Relaxed structures: I-42d CdSnP2(100) on C2/m Ga2O3(100)

1 cell of CdSnP2(100) on 4 of Ga2O3(100), with [010] along [010]; the film is strained by +2.8% and +0.4% in the plane and −2.0% along its normal. The learned potential PET-MAD placed the film on the substrate, for up to three pairs of terminations. DFT then relaxed up to 6 Å on each side of the interface, with the rest of the substrate held and the rest of the film rigid, and the same atoms of each slab alone.

The interface (16 Cd, 64 Ga, 96 O, 32 P and 16 Sn atoms), relaxed in r2SCAN+rVV10:
224
Lattice="6.0793 0 0 0 11.6139 0 0 0 60.48" pbc="T T F"
O 1.518 1.219 6.998
O 4.557 1.219 6.998
O 1.52 4.522 7.017
O 4.559 4.522 7.017
O 1.518 7.026 6.998
O 4.557 7.026 6.998
O 1.52 10.329 7.017
O 4.559 10.329 7.017
Ga 3.038 5.777 7.275
Ga 6.077 5.777 7.275
Ga 3.038 11.584 7.275
Ga 6.077 11.584 7.275
Ga 1.519 2.866 7.876
Ga 4.559 2.866 7.876
Ga 1.519 8.673 7.876
Ga 4.559 8.673 7.876
O -0.001 2.855 8.938
O 3.039 2.855 8.938
O -0.001 8.661 8.938
O 3.039 8.661 8.938
O 0 5.8 9.166
O 3.04 5.8 9.166
O 0 11.607 9.166
O 3.04 11.607 9.166
Ga 1.52 5.769 10.181
Ga 4.559 5.769 10.181
Ga 1.52 11.575 10.181
Ga 4.559 11.575 10.181
Ga 3.038 2.958 10.887
Ga 6.077 2.958 10.887
Ga 3.038 8.765 10.887
Ga 6.077 8.765 10.887
O 1.518 4.153 11.022
O 4.558 4.153 11.022
O 1.518 9.96 11.022
O 4.558 9.96 11.022
O 1.519 1.573 11.091
O 4.559 1.573 11.091
O 1.519 7.38 11.091
O 4.559 7.38 11.091
O 0 2.749 12.91
O 3.04 2.749 12.91
O 0 8.556 12.91
O 3.04 8.556 12.91
O 0 0.141 12.998
O 3.04 0.141 12.998
O 0 5.948 12.998
O 3.04 5.948 12.998
Ga 1.52 1.353 13.078
Ga 4.559 1.353 13.078
Ga 1.52 7.16 13.078
Ga 4.559 7.16 13.078
Ga 0 4.341 13.886
Ga 3.04 4.341 13.886
Ga 0 10.148 13.886
Ga 3.04 10.148 13.886
O 1.52 4.299 14.925
O 4.559 4.299 14.925
O 1.52 10.106 14.925
O 4.559 10.106 14.925
O 1.52 1.485 15.008
O 4.559 1.485 15.008
O 1.52 7.292 15.008
O 4.559 7.292 15.008
Ga 0 1.442 16.047
Ga 3.04 1.442 16.047
Ga 0 7.249 16.047
Ga 3.04 7.249 16.047
Ga 1.52 4.431 16.855
Ga 4.559 4.431 16.855
O 0 5.643 16.935
O 3.04 5.643 16.935
Ga 1.52 10.237 16.855
Ga 4.559 10.237 16.855
O 0 11.45 16.935
O 3.04 11.45 16.935
O 0 3.035 17.023
O 3.04 3.035 17.023
O 0 8.842 17.023
O 3.04 8.842 17.023
O 1.52 1.599 18.94
O 4.559 1.599 18.94
O 1.52 4.206 18.851
O 4.559 4.206 18.851
O 1.52 7.406 18.94
O 4.559 7.406 18.94
O 1.52 10.013 18.851
O 4.559 10.013 18.851
Ga 0 2.811 19.019
Ga 3.04 2.811 19.019
Ga 0 8.618 19.019
Ga 3.04 8.618 19.019
Ga 1.52 5.799 19.827
Ga 4.559 5.799 19.827
Ga 1.52 11.606 19.827
Ga 4.559 11.606 19.827
O 0 2.942 20.95
O 3.04 2.942 20.95
O 0 5.756 20.866
O 3.04 5.756 20.866
O 0 8.749 20.95
O 3.04 8.749 20.95
O 0 11.563 20.866
O 3.04 11.563 20.866
Ga 1.52 2.9 21.988
Ga 4.559 2.9 21.988
Ga 1.52 8.707 21.988
Ga 4.559 8.707 21.988
Ga 0 0.081 22.796
Ga 3.04 0.081 22.796
Ga 0 5.888 22.796
Ga 3.04 5.888 22.796
O 1.52 1.293 22.876
O 4.559 1.293 22.876
O 1.52 7.1 22.876
O 4.559 7.1 22.876
O 1.52 4.492 22.964
O 4.559 4.492 22.964
O 1.52 10.299 22.964
O 4.559 10.299 22.964
O 0.02 5.659 24.795
O 3.035 5.663 24.801
O 0.016 8.856 24.831
O 0 11.48 24.789
O 3.033 11.481 24.797
O 0.008 3.051 24.88
O 3.033 3.065 24.924
O 3.039 8.862 24.865
Ga 1.521 10.076 24.931
Ga 4.569 10.062 24.927
Ga 1.516 4.266 24.978
Ga 4.568 4.256 24.962
Ga 0.052 7.266 25.728
Ga 3.014 1.446 25.792
Ga 6.074 1.451 25.784
Ga 3.035 7.261 25.759
O 4.594 7.238 26.729
O 1.497 1.444 26.848
O 4.55 1.437 26.811
O 1.535 7.236 26.837
O 1.501 10.169 26.847
O 4.577 10.182 26.832
O 4.592 4.382 26.886
O 1.514 4.389 26.955
Ga 3.045 10.131 27.827
Ga 3.076 4.176 27.908
Ga 6.072 10.229 27.887
Ga 6.068 4.561 27.978
Ga 4.636 7.378 28.606
Ga 4.484 1.341 28.746
O 3.096 8.528 28.709
O 6.049 0.198 28.794
Ga 1.6 1.274 28.821
O 3.033 2.614 28.828
Ga 1.44 7.48 28.807
O 3.016 0.017 28.867
O 0.01 6.152 28.88
O 6.06 8.697 28.92
O 3.436 5.71 28.961
O 5.728 3.11 29.123
P 2.799 6.333 30.42
P 0.397 2.491 30.534
Sn 4.317 1.224 31.628
Sn 1.758 4.379 31.622
Cd 4.69 7.209 31.888
Cd 2.205 10.968 32.067
P 0.086 0.243 33.118
P 3.331 3.095 33.09
P 0.37 5.937 33.097
P 3.29 8.918 33.158
Cd 1.773 1.667 34.568
Cd 4.821 4.548 34.579
Sn 1.769 7.444 34.58
Sn 4.852 10.329 34.595
P 3.342 0.161 36.032
P 3.218 5.968 36.036
P 0.242 8.872 36
P 0.238 3.063 36.069
Sn 4.799 1.62 37.481
Sn 1.758 4.506 37.481
Cd 4.799 7.409 37.481
Cd 1.76 10.339 37.482
P 0.178 0.161 38.933
P 3.282 3.065 38.897
P 0.302 5.968 38.929
P 3.278 8.87 38.966
Cd 1.76 1.602 40.378
Cd 4.8 4.532 40.379
Sn 1.759 7.427 40.378
Sn 4.798 10.313 40.377
P 3.342 0.161 41.826
P 3.218 5.968 41.83
P 0.242 8.872 41.793
P 0.238 3.063 41.863
Sn 4.799 1.62 43.275
Sn 1.758 4.506 43.274
Cd 4.799 7.409 43.275
Cd 1.76 10.339 43.276
P 0.178 0.161 44.727
P 3.282 3.065 44.69
P 0.302 5.968 44.723
P 3.278 8.87 44.759
Cd 1.76 1.602 46.172
Cd 4.8 4.532 46.173
Sn 1.759 7.427 46.172
Sn 4.798 10.313 46.171
P 3.342 0.161 47.619
P 3.218 5.968 47.623
P 0.242 8.872 47.587
P 0.238 3.063 47.656
Cd 4.91 7.344 48.986
Sn 4.785 1.651 49.066
Sn 1.702 4.513 49.1
Cd 1.715 10.364 49.092
P 3.411 8.858 50.304
P 0.054 0.188 50.564
P 3.259 3.076 50.579
P 0.418 6.083 50.613
Cd 4.294 5.244 51.557
Cd 2.12 1.06 51.728
Sn 2.276 7.325 51.963
Sn 4.864 10.092 51.982
P 1.164 9.305 53.344
P 2.703 10.829 53.399

The strained slab of I-42d CdSnP2(100) alone (16 Cd, 32 P and 16 Sn atoms), relaxed in r2SCAN+rVV10:
64
Lattice="6.0793 0 0 0 11.6139 0 0 0 38.4" pbc="T T F"
P 3.902 5.113 7.614
P 5.492 3.59 7.663
Sn 4.37 1.617 9.07
Sn 1.762 4.386 9.066
Cd 4.516 6.938 9.284
Cd 2.362 11.146 9.424
P 0.145 0.339 10.393
P 3.382 8.966 10.428
P 0.492 6.085 10.487
P 3.213 3.129 10.723
Cd 4.913 4.639 11.925
Sn 4.929 10.4 11.918
Cd 1.703 1.599 12.023
Sn 1.855 7.566 11.952
P 3.417 0.253 13.402
P 0.313 3.154 13.439
P 3.293 6.059 13.406
P 0.317 8.963 13.37
Sn 4.874 1.712 14.851
Sn 1.833 4.597 14.85
Cd 4.874 7.501 14.851
Cd 1.835 10.43 14.852
P 0.253 0.252 16.303
P 3.357 3.156 16.266
P 0.377 6.06 16.299
P 3.353 8.961 16.335
Cd 1.835 1.694 17.748
Cd 4.875 4.623 17.749
Sn 1.834 7.518 17.748
Sn 4.873 10.404 17.747
P 3.417 0.253 19.195
P 0.313 3.154 19.232
P 3.293 6.059 19.2
P 0.317 8.963 19.163
Sn 4.874 1.712 20.645
Sn 1.833 4.597 20.644
Cd 4.874 7.501 20.645
Cd 1.835 10.43 20.645
P 0.253 0.252 22.096
P 3.357 3.156 22.06
P 0.377 6.06 22.092
P 3.353 8.961 22.129
Cd 1.835 1.694 23.541
Cd 4.875 4.623 23.542
Sn 1.834 7.518 23.541
Sn 4.873 10.404 23.541
P 3.417 0.253 24.989
P 0.313 3.154 25.026
P 3.293 6.059 24.993
P 0.317 8.963 24.957
Sn 4.86 1.743 26.435
Cd 4.984 7.436 26.356
Sn 1.777 4.605 26.47
Cd 1.79 10.455 26.461
P 3.486 8.95 27.674
P 0.129 0.279 27.934
P 3.334 3.167 27.948
P 0.493 6.174 27.983
Cd 4.369 5.335 28.926
Cd 2.195 1.152 29.098
Sn 2.351 7.416 29.332
Sn 4.939 10.183 29.352
P 1.239 9.396 30.714
P 2.777 10.92 30.769
